Relaxed surfaces of LaPd5 (P6/mmm)

Miller indices refer to the conventional cell with roughly a = 5.3 Å, c = 4.4 Å. A slab's termination, or an adsorbate's site, needn't be the most stable one. Unless it was free, the lattice is the bulk crystal's, which may come from another functional.

A (11-21) slab (4 La and 20 Pd atoms), relaxed in RPBE with the first 12 atoms held:
24
Lattice="7.0887 0 0 0.84 7.0388 0 0 0 23.8057" pbc="T T F"
Pd 2.503 2.222 10.153
La 0 0 11.32
Pd 3.544 0 11.32
Pd 5.006 2.346 11.32
Pd 0.42 3.519 11.32
Pd 2.923 4.693 11.32
Pd 5.426 4.817 12.486
Pd 5.006 0.249 13.653
La 2.923 2.595 13.653
Pd 6.467 2.595 13.653
Pd 0.84 4.941 13.653
Pd 3.343 6.114 13.653
Pd 7.368 6.541 7.968
Pd 4.527 0.865 8.988
Pd 1.395 4.392 8.988
Pd 7.052 1.968 9.072
Pd 2.789 6.769 9.072
La 5.218 4.633 9.277
Pd 0.328 0.291 15.012
La 5.679 5.042 15.623
Pd 2.931 0.605 15.874
Pd 0.948 2.839 15.874
Pd 5.283 1.991 15.964
Pd 2.603 5.01 15.964

A (11-21) slab (4 La and 20 Pd atoms), relaxed in RPBE with the first 13 atoms held:
24
Lattice="7.0887 0 0 0.84 7.0388 0 0 0 23.8057" pbc="T T F"
Pd 7.368 6.541 6.718
Pd 4.527 0.865 7.738
Pd 1.395 4.392 7.738
Pd 7.052 1.968 7.822
Pd 2.789 6.769 7.822
La 5.218 4.633 8.027
Pd 2.503 2.222 8.903
La 0 0 10.07
Pd 3.544 0 10.07
Pd 5.006 2.346 10.07
Pd 0.42 3.519 10.07
Pd 2.923 4.693 10.07
Pd 5.426 4.817 11.236
La 2.825 2.508 12.323
Pd 6.528 2.476 12.346
Pd 3.232 6.188 12.346
Pd 4.951 0.232 12.501
Pd 0.817 4.888 12.501
Pd 0.278 0.247 13.834
La 5.592 4.964 14.368
Pd 2.901 0.601 14.618
Pd 0.941 2.81 14.618
Pd 5.235 2.058 14.677
Pd 2.664 4.954 14.677

A (11-21) slab with CO added as an adsorbate (1 C, 4 La, 1 O and 20 Pd atoms), relaxed in RPBE with the first 17 atoms held:
26
Lattice="7.0887 0 0 0.84 7.0388 0 0 0 23.8057" pbc="T T F"
Pd 5.283 1.991 6.592
Pd 2.603 5.01 6.592
Pd 2.931 0.605 6.682
Pd 0.948 2.839 6.682
La 5.679 5.042 6.933
Pd 0.328 0.291 7.544
Pd 5.006 0.249 8.903
La 2.923 2.595 8.903
Pd 6.467 2.595 8.903
Pd 0.84 4.941 8.903
Pd 3.343 6.114 8.903
Pd 5.426 4.817 10.07
La 0 0 11.236
Pd 3.544 0 11.236
Pd 5.006 2.346 11.236
Pd 0.42 3.519 11.236
Pd 2.923 4.693 11.236
Pd 2.441 2.176 12.325
La 5.194 4.57 13.266
Pd 6.989 2.062 13.468
Pd 4.458 0.983 13.63
Pd 2.849 6.767 13.613
Pd 1.519 4.337 13.657
Pd 7.318 6.57 14.405
C 1.921 5.639 15.183
O 2.342 5.494 16.288

A (11-21) slab with CO added as an adsorbate (1 C, 4 La, 1 O and 20 Pd atoms), relaxed in RPBE with the first 13 atoms held:
26
Lattice="7.0887 0 0 0.84 7.0388 0 0 0 23.8057" pbc="T T F"
Pd 7.368 6.541 6.718
Pd 4.527 0.865 7.738
Pd 1.395 4.392 7.738
Pd 7.052 1.968 7.822
Pd 2.789 6.769 7.822
La 5.218 4.633 8.027
Pd 2.503 2.222 8.903
La 0 0 10.07
Pd 3.544 0 10.07
Pd 5.006 2.346 10.07
Pd 0.42 3.519 10.07
Pd 2.923 4.693 10.07
Pd 5.426 4.817 11.236
La 2.804 2.502 12.333
Pd 6.547 2.553 12.409
Pd 0.846 4.959 12.381
Pd 3.29 6.148 12.394
Pd 4.985 0.282 12.463
Pd 0.327 0.309 13.757
La 5.7 4.988 14.323
Pd 2.963 0.51 14.636
Pd 5.292 1.998 14.711
Pd 2.424 5.012 14.744
Pd 0.979 2.721 14.884
C 2.033 3.754 16.252
O 2.237 3.678 17.411

A (11-21) slab with CO added as an adsorbate (1 C, 4 La, 1 O and 20 Pd atoms), relaxed in RPBE with the first 13 atoms held:
26
Lattice="7.0887 0 0 0.84 7.0388 0 0 0 23.8057" pbc="T T F"
Pd 7.368 6.541 6.718
Pd 4.527 0.865 7.738
Pd 1.395 4.392 7.738
Pd 7.052 1.968 7.822
Pd 2.789 6.769 7.822
La 5.218 4.633 8.027
Pd 2.503 2.222 8.903
La 0 0 10.07
Pd 3.544 0 10.07
Pd 5.006 2.346 10.07
Pd 0.42 3.519 10.07
Pd 2.923 4.693 10.07
Pd 5.426 4.817 11.236
La 2.824 2.507 12.217
Pd 6.527 2.426 12.334
Pd 3.182 6.193 12.334
Pd 4.913 0.199 12.582
Pd 0.78 4.855 12.582
Pd 0.222 0.197 13.982
La 5.571 4.947 14.415
Pd 2.871 0.608 14.647
Pd 5.104 2.191 14.633
Pd 0.943 2.779 14.648
Pd 2.779 4.809 14.633
C 1.15 1.021 15.711
O 0.895 0.794 16.857

A (11-21) slab with H added as an adsorbate (1 H, 4 La and 20 Pd atoms), relaxed in RPBE with the first 17 atoms held:
25
Lattice="7.0887 0 0 0.84 7.0388 0 0 0 23.8057" pbc="T T F"
Pd 5.283 1.991 6.592
Pd 2.603 5.01 6.592
Pd 2.931 0.605 6.682
Pd 0.948 2.839 6.682
La 5.679 5.042 6.933
Pd 0.328 0.291 7.544
Pd 5.006 0.249 8.903
La 2.923 2.595 8.903
Pd 6.467 2.595 8.903
Pd 0.84 4.941 8.903
Pd 3.343 6.114 8.903
Pd 5.426 4.817 10.07
La 0 0 11.236
Pd 3.544 0 11.236
Pd 5.006 2.346 11.236
Pd 0.42 3.519 11.236
Pd 2.923 4.693 11.236
Pd 2.441 2.158 12.28
La 5.184 4.611 13.28
Pd 2.846 6.719 13.468
Pd 4.445 1.027 13.642
Pd 7.064 2.009 13.557
Pd 1.572 4.272 13.642
Pd 7.324 6.427 14.237
H 5.91 1.088 14.685

A (11-21) slab with H added as an adsorbate (1 H, 4 La and 20 Pd atoms), relaxed in RPBE with the first 13 atoms held:
25
Lattice="7.0887 0 0 0.84 7.0388 0 0 0 23.8057" pbc="T T F"
Pd 7.368 6.541 6.718
Pd 4.527 0.865 7.738
Pd 1.395 4.392 7.738
Pd 7.052 1.968 7.822
Pd 2.789 6.769 7.822
La 5.218 4.633 8.027
Pd 2.503 2.222 8.903
La 0 0 10.07
Pd 3.544 0 10.07
Pd 5.006 2.346 10.07
Pd 0.42 3.519 10.07
Pd 2.923 4.693 10.07
Pd 5.426 4.817 11.236
La 2.819 2.503 12.346
Pd 6.527 2.487 12.357
Pd 3.243 6.186 12.357
Pd 4.955 0.258 12.465
Pd 0.843 4.889 12.465
Pd 0.24 0.213 13.857
La 5.751 5.106 14.407
Pd 5.094 2.138 14.65
Pd 2.727 4.804 14.65
Pd 2.857 0.512 14.654
Pd 0.847 2.776 14.654
H 3.748 3.327 14.908

A (11-21) slab with H added as an adsorbate (1 H, 4 La and 20 Pd atoms), relaxed in RPBE with the first 13 atoms held:
25
Lattice="7.0887 0 0 0.84 7.0388 0 0 0 23.8057" pbc="T T F"
Pd 7.368 6.541 6.718
Pd 4.527 0.865 7.738
Pd 1.395 4.392 7.738
Pd 7.052 1.968 7.822
Pd 2.789 6.769 7.822
La 5.218 4.633 8.027
Pd 2.503 2.222 8.903
La 0 0 10.07
Pd 3.544 0 10.07
Pd 5.006 2.346 10.07
Pd 0.42 3.519 10.07
Pd 2.923 4.693 10.07
Pd 5.426 4.817 11.236
La 2.82 2.504 12.321
Pd 6.532 2.479 12.345
Pd 3.248 6.184 12.365
Pd 4.946 0.233 12.494
Pd 0.827 4.888 12.493
Pd 0.284 0.244 13.797
La 5.595 4.977 14.367
Pd 0.923 2.814 14.618
Pd 2.862 0.637 14.671
Pd 5.271 2.036 14.709
Pd 2.637 4.99 14.696
H 3.588 2.143 15.217

A (11-21) slab (4 La and 20 Pd atoms), relaxed in RPBE with the first 17 atoms held:
24
Lattice="7.0887 0 0 0.84 7.0388 0 0 0 23.8057" pbc="T T F"
Pd 5.283 1.991 6.592
Pd 2.603 5.01 6.592
Pd 2.931 0.605 6.682
Pd 0.948 2.839 6.682
La 5.679 5.042 6.933
Pd 0.328 0.291 7.544
Pd 5.006 0.249 8.903
La 2.923 2.595 8.903
Pd 6.467 2.595 8.903
Pd 0.84 4.941 8.903
Pd 3.343 6.114 8.903
Pd 5.426 4.817 10.07
La 0 0 11.236
Pd 3.544 0 11.236
Pd 5.006 2.346 11.236
Pd 0.42 3.519 11.236
Pd 2.923 4.693 11.236
Pd 2.503 2.222 12.416
La 5.218 4.631 13.28
Pd 7.052 1.971 13.489
Pd 2.793 6.768 13.488
Pd 4.529 0.863 13.569
Pd 1.394 4.394 13.568
Pd 7.371 6.543 14.586

A (10-10) slab (3 La and 15 Pd atoms), relaxed in r2SCAN with the first 6 atoms held:
18
Lattice="4.4654 0 0 0 5.3464 0 0 0 27.987" pbc="T T F"
Pd 0 2.673 12.45
Pd 2.233 1.337 13.222
Pd 2.233 4.01 13.222
Pd 0 0 13.994
Pd 2.233 0 15.537
La 0 2.673 15.537
Pd 0 0 8.171
Pd 2.233 1.324 8.611
Pd 2.233 4.022 8.611
Pd 0 2.673 9.234
La 0 0 10.934
Pd 2.233 2.673 10.904
Pd 0 0 17.027
Pd 2.233 1.337 17.913
Pd 2.233 4.009 17.913
Pd 0 2.673 18.748
La 0 0 19.818
Pd 2.233 2.673 20.274

A (11-20) slab (10 La and 50 Pd atoms), relaxed in r2SCAN:
60
Lattice="8.9309 0 0 0 9.2603 0 0 0 29.006" pbc="T T F"
Pd 6.698 2.836 8.166
Pd 6.698 6.425 8.166
Pd 6.698 0 8.977
Pd 4.469 1.477 9.274
Pd 8.927 1.477 9.274
La 4.635 4.63 9.334
La 8.761 4.63 9.334
Pd 4.469 7.784 9.274
Pd 8.927 7.784 9.274
Pd 2.233 0 9.582
Pd 2.233 2.584 10.271
Pd 2.233 6.677 10.271
Pd 6.698 2.114 10.693
Pd 6.698 7.147 10.693
Pd 6.698 4.63 11.688
La 4.484 0 11.825
La 8.913 0 11.825
Pd 0.011 3.082 11.833
Pd 4.455 3.082 11.833
Pd 0.011 6.179 11.833
Pd 4.455 6.179 11.833
Pd 2.233 4.63 12.028
Pd 2.233 2.116 13.005
Pd 2.233 7.144 13.005
Pd 6.698 2.504 13.335
Pd 6.698 6.756 13.335
Pd 6.698 0 14.344
Pd 0 1.543 14.503
Pd 4.465 1.543 14.503
La 0 4.63 14.503
La 4.465 4.63 14.503
Pd 0 7.717 14.503
Pd 4.465 7.717 14.503
Pd 2.233 0 14.662
Pd 2.233 2.504 15.671
Pd 2.233 6.756 15.671
Pd 6.698 2.116 16.001
Pd 6.698 7.144 16.001
Pd 6.698 4.63 16.978
La 0.018 0 17.181
La 4.447 0 17.181
Pd 4.476 3.082 17.173
Pd 8.92 3.082 17.173
Pd 4.476 6.179 17.173
Pd 8.92 6.179 17.173
Pd 2.233 4.63 17.318
Pd 2.233 2.114 18.313
Pd 2.233 7.147 18.313
Pd 6.698 2.584 18.736
Pd 6.698 6.677 18.736
Pd 6.698 0 19.424
Pd 0.003 1.477 19.732
Pd 4.462 1.477 19.732
La 0.17 4.63 19.672
La 4.295 4.63 19.672
Pd 0.003 7.784 19.732
Pd 4.462 7.784 19.732
Pd 2.233 0 20.029
Pd 2.233 2.836 20.84
Pd 2.233 6.425 20.84

A (11-21) slab (10 La and 50 Pd atoms), relaxed in r2SCAN:
60
Lattice="6.9659 0 0 -1.6216 13.8372 0 0 0 27.1081" pbc="T T F"
Pd 6.362 0.445 8.35
Pd 0.607 2.668 8.895
Pd 2.724 12.774 8.862
Pd 1.96 0.254 9.018
Pd 6.233 5.102 9.095
Pd 3.931 6.488 9.089
Pd 1.189 7.21 9.127
Pd -0.61 9.168 9.061
Pd 5.218 11.732 9.061
La 4.393 2.36 9.212
La 3.413 9.287 9.229
Pd 1.837 4.755 9.946
Pd 0.738 11.532 10.039
Pd 2.144 2.297 11.108
Pd 4.202 4.621 11.151
Pd 1.222 9.181 11.238
Pd 3.259 11.464 11.212
Pd 1.883 13.767 11.186
Pd -0.257 3.567 11.257
Pd 5.729 10.324 11.335
La -1.522 13.747 11.284
Pd 2.624 6.846 11.392
La -0.762 6.882 11.42
Pd 4.597 2.174 12.288
Pd 3.646 9.084 12.501
Pd 2.515 0.926 13.46
Pd 0.065 2.1 13.468
Pd 3.308 13.578 13.471
La 2.052 4.372 13.554
Pd 5.535 4.372 13.554
Pd 4.038 6.644 13.64
Pd 1.588 7.817 13.648
Pd -0.826 9.004 13.637
La 1.241 11.291 13.554
Pd 4.724 11.291 13.554
Pd -1.164 13.497 14.607
Pd -0.494 6.57 14.821
Pd 1.479 1.898 15.716
La 4.865 1.862 15.688
La 4.004 8.835 15.824
Pd 3.719 12.257 15.774
Pd 4.361 5.177 15.851
Pd 0.599 8.814 15.922
Pd -0.777 11.117 15.896
Pd 1.259 13.4 15.87
Pd -0.099 4.123 15.957
Pd 1.96 6.447 16.001
Pd 1.744 11.049 17.069
Pd 2.266 3.989 17.163
La -0.289 6.384 17.896
La -0.931 13.294 17.879
Pd 2.914 1.534 17.982
Pd 0.172 2.256 18.019
Pd 4.836 3.642 18.013
Pd 4.23 10.849 18.047
Pd 3.092 13.413 18.047
Pd 2.143 8.49 18.091
Pd 3.497 6.076 18.213
Pd -0.243 9.807 18.246
Pd 4.707 8.299 18.758

A (0001) slab (4 La and 20 Pd atoms), relaxed in r2SCAN with the first 12 atoms held:
24
Lattice="5.3464 0 0 -2.6732 4.6301 0 0 0 31.269" pbc="T T F"
Pd 2.673 0 12.285
Pd -1.337 2.315 12.285
Pd 1.337 2.315 12.285
La 0 0 14.518
Pd 2.673 1.543 14.518
Pd 0 3.087 14.518
Pd 2.673 0 16.751
Pd -1.337 2.315 16.751
Pd 1.337 2.315 16.751
La 0 0 18.984
Pd 2.673 1.543 18.984
Pd 0 3.087 18.984
Pd 2.673 0 7.87
Pd -1.337 2.315 7.87
Pd 1.337 2.315 7.87
La 0 0 9.81
Pd 2.673 1.543 10.09
Pd 0 3.087 10.09
Pd 2.673 0 21.243
Pd -1.337 2.315 21.243
Pd 1.337 2.315 21.243
La 0 0 23.105
Pd 2.673 1.543 23.522
Pd 0 3.087 23.522

A (20-21) slab (10 La and 50 Pd atoms), relaxed in r2SCAN:
60
Lattice="10.4089 0 0 -2.7461 10.3342 0 0 0 25.9164" pbc="T T F"
La 0.271 0.081 8.323
Pd 2.336 8.947 8.649
Pd 3.718 3.749 8.708
Pd -0.297 8.542 8.749
Pd 1.243 2.766 8.752
Pd 7.037 0.506 8.854
Pd 6.328 3.02 8.888
Pd 5.607 5.692 8.905
Pd 4.969 8.227 8.86
Pd 8.913 2.371 9.296
Pd 7.533 7.545 9.294
La 4.067 1.086 10.019
La 2.703 6.251 9.978
Pd 7.76 4.826 10.327
Pd 6.277 9.969 10.529
Pd -0.113 4.116 10.815
Pd -0.82 6.71 10.823
Pd 3.708 9.295 10.939
Pd 0.525 1.556 10.981
Pd 5.172 4.129 11.004
Pd -1.524 9.261 10.971
Pd 2.483 3.428 11.189
Pd 1.086 8.583 11.176
La 7.706 2.14 11.959
La 6.382 7.132 11.96
Pd 1.099 5.829 12.481
Pd 2.455 0.656 12.624
Pd 2.999 7.712 12.939
Pd 4.376 2.545 12.977
Pd 3.687 5.129 12.958
Pd 8.892 5.129 12.958
Pd 2.314 10.296 12.958
Pd 7.519 10.296 12.958
Pd 4.92 9.602 13.293
Pd 6.276 4.428 13.435
La 0.993 3.126 13.957
La -0.331 8.118 13.957
Pd 6.289 1.675 14.74
Pd 4.892 6.829 14.727
Pd 8.898 0.997 14.945
Pd 2.203 6.128 14.912
Pd 6.85 8.702 14.935
Pd 3.667 0.962 14.977
Pd 8.195 3.548 15.094
Pd 7.488 6.142 15.101
Pd 1.098 0.288 15.387
Pd -0.385 5.432 15.589
La 4.672 4.006 15.939
La 3.308 9.172 15.897
Pd -0.158 2.713 16.623
Pd -1.539 7.887 16.62
Pd 1.768 4.566 17.011
Pd 1.047 7.237 17.028
Pd 2.406 2.031 17.057
Pd 0.338 9.751 17.062
Pd 7.672 1.716 17.167
Pd 3.657 6.509 17.208
Pd 6.132 7.492 17.165
Pd 5.039 1.311 17.267
La 7.104 10.177 17.594

A (10-11) slab (5 La and 25 Pd atoms), relaxed in r2SCAN with the first 13 atoms held:
30
Lattice="5.3464 0 0 2.6732 6.4326 0 0 0 30.6395" pbc="T T F"
Pd 2.673 1.989 12.106
Pd 2.673 4.65 12.641
Pd 5.346 0.878 13.177
Pd 1.337 2.983 14.248
Pd 4.01 2.983 14.248
La 5.346 6.2 14.248
Pd 2.673 5.089 15.32
Pd 5.346 1.317 15.855
Pd 5.346 3.978 16.391
La 2.673 2.867 17.463
Pd 4.01 6.083 17.463
Pd 6.683 6.083 17.463
Pd 5.346 1.756 18.534
Pd 1.306 3.101 7.862
Pd 4.041 3.101 7.862
La 5.346 0.265 8.267
Pd 5.346 5.233 8.862
Pd 2.673 1.485 9.389
Pd 2.673 4.197 9.929
Pd 4.009 6.311 11.029
Pd 6.683 6.311 11.029
La 5.346 3.2 11.097
Pd 5.346 4.426 19.074
Pd 2.673 0.623 19.618
Pd 1.334 2.748 20.644
Pd 4.013 2.748 20.644
La 2.673 6.065 20.713
Pd 5.346 4.869 21.765
Pd 2.673 1.068 22.258
Pd 2.673 4.058 22.528

A (21-31) slab (14 La and 70 Pd atoms), relaxed in r2SCAN:
84
Lattice="10.2807 0 0 4.462 13.198 0 0 0 27.0456" pbc="T T F"
Pd 10.895 2.034 8.125
Pd 10.934 4.85 8.303
Pd 13.432 11.692 8.363
Pd 7.542 0.715 8.639
Pd 3.085 3.706 8.617
Pd 9.727 7.201 8.659
Pd 5.392 10.337 8.843
La 8.438 3.43 8.908
La 10.61 10.029 8.986
Pd 5.46 2.503 9.261
Pd 7.703 9.037 9.255
Pd 7.51 11.711 9.408
Pd 2.883 1.205 9.53
Pd 5.062 5.145 9.592
Pd 5.102 7.859 9.789
Pd 7.406 6.485 10.083
Pd 13.451 9.676 10.117
Pd 9.659 13.143 10.08
La 2.348 6.377 10.346
La 4.643 13.117 10.3
Pd 1.202 3.235 10.399
Pd 11.993 11.958 10.711
Pd 9.762 5.384 10.796
Pd 7.146 1.41 11.148
Pd 9.384 8.028 11.136
Pd 6.909 4.128 11.328
Pd 9.182 10.772 11.349
La 4.158 2.835 11.838
Pd 7.527 12.87 11.82
Pd 9.282 2.915 11.886
La 6.409 9.507 11.889
Pd 11.529 9.516 11.935
Pd 5.436 6.315 11.984
Pd 3.639 8.286 12.411
Pd 1.333 1.688 12.551
Pd 13.704 10.962 12.568
Pd 11.335 4.391 12.768
Pd 8.909 0.454 12.951
Pd 11.1 7.053 12.998
Pd 7.226 2.544 13.523
La 8.317 5.83 13.523
Pd 3.193 5.855 13.489
Pd 9.457 9.143 13.523
La 10.596 12.455 13.522
Pd 5.439 12.43 13.557
Pd 7.813 11.232 14.048
Pd 5.543 4.633 14.094
Pd 3.116 0.696 14.278
Pd 2.837 3.4 14.495
Pd 5.209 7.324 14.478
Pd 4.993 9.999 14.635
Pd 7.384 8.77 15.111
Pd 13.477 11.97 15.062
Pd 5.169 2.173 15.16
La 10.294 2.252 15.207
Pd 11.386 5.416 15.226
La 12.505 8.778 15.157
Pd 7.543 0.96 15.717
Pd 9.731 7.513 15.696
Pd 7.305 3.678 15.897
Pd 9.529 10.257 15.909
Pd 9.151 12.901 16.25
Pd 6.921 6.327 16.335
Pd 2.968 1.852 16.647
La 3.989 5.169 16.745
La 6.284 11.908 16.7
Pd 5.463 8.609 16.928
Pd 9.254 5.143 16.965
Pd 11.507 11.801 16.963
Pd 3.531 10.427 17.256
Pd 11.568 3.882 17.516
Pd 13.851 13.141 17.453
Pd 11.403 6.575 17.637
Pd 8.991 2.585 17.784
Pd 11.21 9.249 17.791
La 6.013 1.658 18.137
La 8.303 8.256 18.06
Pd 3.24 7.948 18.203
Pd 1.086 1.381 18.428
Pd 6.909 4.372 18.406
Pd 9.187 11.084 18.387
Pd 3.517 0.237 18.743
Pd 5.481 6.594 18.683
Pd 3.557 3.054 18.921

A (30-31) slab (16 La and 80 Pd atoms), relaxed in r2SCAN:
96
Lattice="5.3464 0 0 0 28.3478 0 0 0 27.3097" pbc="T T F"
Pd 2.673 26.327 7.904
Pd 1.304 6.906 8.612
Pd 4.042 6.906 8.612
Pd 1.374 21.157 8.586
Pd 3.973 21.157 8.586
Pd 0 18.824 8.717
Pd 2.673 4.598 8.759
Pd 2.673 23.53 8.759
Pd 0 9.231 8.904
La 0 28.096 8.885
La 2.673 14.304 8.978
Pd 0 16.215 9.131
Pd 2.673 2.03 9.216
Pd 2.673 9.024 9.635
Pd 0 23.206 9.689
Pd 1.325 11.336 9.909
Pd 4.022 11.336 9.909
Pd 0 13.633 10.027
La 0 4.447 10.144
La 2.673 18.74 10.094
Pd 1.344 25.492 10.062
Pd 4.003 25.492 10.062
Pd 2.673 27.847 10.076
Pd 2.673 6.401 10.816
Pd 0 20.643 10.795
Pd 0 17.911 11.34
Pd 2.673 3.711 11.429
Pd 1.337 15.553 11.394
Pd 4.01 15.553 11.394
La 2.673 22.685 11.427
Pd 1.332 1.364 11.47
Pd 4.015 1.364 11.47
La 0 8.448 11.504
Pd 2.673 13.122 11.483
Pd 0 27.302 11.604
Pd 2.673 10.472 12.085
Pd 0 24.623 12.181
La 0 12.632 12.936
Pd 2.673 17.384 12.892
Pd 1.334 19.725 12.907
Pd 4.012 19.725 12.907
Pd 0 3.214 12.973
Pd 1.34 5.549 12.971
Pd 4.007 5.549 12.971
Pd 2.673 7.928 12.969
La 2.673 26.807 12.99
Pd 0 22.078 13.056
Pd 2.673 14.76 13.611
Pd 0 0.609 13.699
Pd 0 7.441 14.341
Pd 1.334 9.82 14.338
Pd 4.013 9.82 14.338
Pd 2.673 12.156 14.337
La 0 16.91 14.32
Pd 2.673 21.639 14.254
La 2.673 2.737 14.374
Pd 1.339 23.992 14.402
Pd 4.007 23.992 14.402
Pd 0 26.333 14.417
Pd 2.673 19.094 15.129
Pd 0 4.897 15.225
Pd 2.673 16.415 15.706
Pd 0 2.247 15.827
La 2.673 6.921 15.806
Pd 1.341 14.006 15.84
Pd 4.005 14.006 15.84
Pd 0 11.659 15.881
La 0 21.032 15.883
Pd 1.336 28.164 15.916
Pd 4.01 28.164 15.916
Pd 2.673 25.806 15.97
Pd 0 8.969 16.494
Pd 2.673 23.074 16.515
La 2.673 10.922 17.165
Pd 0 15.87 17.233
Pd 1.33 18.226 17.248
Pd 4.017 18.226 17.248
La 0 24.977 17.216
Pd 2.673 1.736 17.282
Pd 1.349 4.034 17.4
Pd 3.998 4.034 17.4
Pd 2.673 20.511 17.62
Pd 0 6.345 17.674
Pd 0 13.339 18.094
Pd 2.673 27.502 18.179
La 0 1.066 18.332
Pd 2.673 6.138 18.406
La 2.673 15.621 18.424
Pd 0 10.771 18.551
Pd 0 20.187 18.551
Pd 2.673 24.893 18.592
Pd 1.369 8.463 18.698
Pd 3.977 8.463 18.698
Pd 1.299 22.56 18.723
Pd 4.047 22.56 18.723
Pd 0 17.39 19.406

A (21-30) slab (12 La and 60 Pd atoms), relaxed in r2SCAN with the first 28 atoms held:
72
Lattice="8.9309 0 0 0 14.1453 0 0 0 26.1402" pbc="T T F"
La 0 5.052 11.32
La 4.465 5.052 11.32
Pd 2.233 12.125 11.32
Pd 6.698 12.125 11.32
Pd 0 2.021 11.903
Pd 4.465 2.021 11.903
Pd 2.233 0.505 12.195
Pd 6.698 0.505 12.195
Pd 2.233 7.578 12.195
Pd 6.698 7.578 12.195
Pd 0 13.135 12.487
Pd 4.465 13.135 12.487
Pd 2.233 3.031 13.07
Pd 6.698 3.031 13.07
La 0 10.104 13.07
La 4.465 10.104 13.07
Pd 0 7.073 13.653
Pd 4.465 7.073 13.653
Pd 2.233 5.557 13.945
Pd 6.698 5.557 13.945
Pd 2.233 12.63 13.945
Pd 6.698 12.63 13.945
Pd 0 4.042 14.237
Pd 4.465 4.042 14.237
La 0 1.01 14.82
La 4.465 1.01 14.82
Pd 2.233 8.083 14.82
Pd 6.698 8.083 14.82
Pd 6.729 1.311 8.215
La 4.385 8.996 8.312
Pd 4.464 5.916 8.576
Pd 6.703 4.479 8.665
Pd 0.003 5.947 8.716
Pd 2.217 11.864 8.71
Pd 6.698 12.294 8.713
Pd 2.232 4.509 8.835
Pd 4.481 3.051 9.048
Pd 8.92 3.057 9.061
Pd 6.66 7.029 9.536
Pd 2.269 7.07 9.536
La 4.52 0.031 9.675
La 8.887 14.093 9.706
Pd 4.482 11.193 10.024
Pd 8.911 11.068 10.088
Pd 6.664 9.635 10.3
Pd 2.232 2.394 10.358
Pd 2.255 9.631 10.385
Pd 6.699 2.574 10.499
Pd 8.92 8.119 10.597
Pd 4.473 8.049 10.839
Pd 0.007 12.158 15.301
Pd 4.454 12.089 15.543
Pd 2.234 3.488 15.641
Pd 6.698 3.668 15.782
Pd 2.199 10.573 15.84
Pd 6.72 10.576 15.755
Pd 0.017 9.015 16.116
Pd 4.445 9.14 16.052
La 4.422 6.114 16.434
La 0.054 6.031 16.465
Pd 6.735 13.138 16.604
Pd 2.194 13.178 16.604
Pd 0.016 3.012 17.092
Pd 4.455 3.006 17.079
Pd 6.697 1.553 17.305
Pd 4.468 0.115 17.424
Pd 2.233 7.913 17.427
Pd 6.682 8.344 17.43
Pd 2.238 1.584 17.475
Pd 8.93 0.146 17.564
La 8.85 11.212 17.828
Pd 2.264 4.751 17.925

A (10-13) slab (16 La and 80 Pd atoms), relaxed in r2SCAN with the first 34 atoms held:
96
Lattice="5.3464 0 0 0 29.181 0 0 0 26.9764" pbc="T T F"
Pd 2.673 2.836 11.599
Pd 0 17.426 11.599
La 0 1.367 12.071
Pd 1.337 8.662 12.071
Pd 4.01 8.662 12.071
La 2.673 15.957 12.071
Pd 1.337 23.252 12.071
Pd 4.01 23.252 12.071
Pd 0 14.488 12.544
Pd 2.673 29.078 12.544
Pd 0 6.458 12.78
Pd 2.673 21.048 12.78
Pd 2.673 13.019 13.016
Pd 0 27.609 13.016
Pd 1.337 4.254 13.488
Pd 4.01 4.254 13.488
La 0 11.549 13.488
Pd 1.337 18.844 13.488
Pd 4.01 18.844 13.488
La 2.673 26.14 13.488
Pd 2.673 10.08 13.961
Pd 0 24.67 13.961
Pd 2.673 2.05 14.197
Pd 0 16.64 14.197
Pd 0 8.611 14.433
Pd 2.673 23.201 14.433
La 2.673 7.141 14.905
Pd 1.337 14.437 14.905
Pd 4.01 14.437 14.905
La 0 21.732 14.905
Pd 1.337 29.027 14.905
Pd 4.01 29.027 14.905
Pd 0 5.672 15.378
Pd 2.673 20.262 15.378
Pd 2.666 27.459 8.335
La 5.326 0.151 8.384
Pd 0.033 12.641 8.435
Pd 3.489 6.026 8.541
Pd 0.898 20.644 8.532
Pd 0.78 5.134 8.719
Pd 0.01 26.315 8.688
Pd 2.703 11.596 8.78
Pd 3.537 19.745 8.785
Pd 3.716 3.296 9.111
Pd 1.006 17.965 9.182
Pd 0.987 2.507 9.341
Pd 3.659 17.122 9.434
La 0.026 10.131 9.469
La 2.696 24.776 9.489
Pd 2.705 8.622 9.614
Pd 0.032 23.19 9.632
Pd 2.925 0.737 9.812
Pd 0.215 15.328 9.911
Pd 5.341 7.318 10.074
Pd 2.688 21.972 10.054
Pd 1.27 27.832 10.616
Pd 1.343 13.035 10.699
Pd 4.007 13.128 10.659
Pd 3.95 27.59 10.692
La 5.313 20.438 11.047
Pd 5.265 4.28 11.115
La 2.619 5.851 11.054
Pd 2.613 18.889 11.148
Pd 2.712 10.843 11.339
Pd 0.072 25.448 11.284
Pd 0.039 26.846 15.638
Pd 2.746 12.241 15.692
Pd 5.287 18.8 15.828
La 5.292 2.657 15.923
Pd 2.592 4.228 15.862
La 2.64 17.25 15.929
Pd 1.277 10.099 16.284
Pd 1.334 24.561 16.317
Pd 4.017 24.654 16.277
Pd 3.943 9.857 16.36
Pd 2.668 1.19 16.902
Pd 0.015 15.717 16.923
Pd 2.888 22.361 17.066
Pd 0.251 7.771 17.165
Pd 2.705 14.499 17.345
Pd 0.031 29.067 17.362
La 0.023 12.913 17.488
Pd 0.986 20.567 17.542
La 2.699 27.558 17.508
Pd 3.66 6.001 17.636
Pd 3.68 19.724 17.795
Pd 1.043 5.212 17.866
Pd 0.864 17.944 18.192
Pd 0.03 26.093 18.196
Pd 3.453 3.374 18.257
Pd 2.683 11.374 18.288
Pd 0.816 2.482 18.435
Pd 3.571 17.045 18.445
Pd 2.706 25.048 18.541
La 2.653 8.357 18.592
Pd 5.339 10.23 18.642
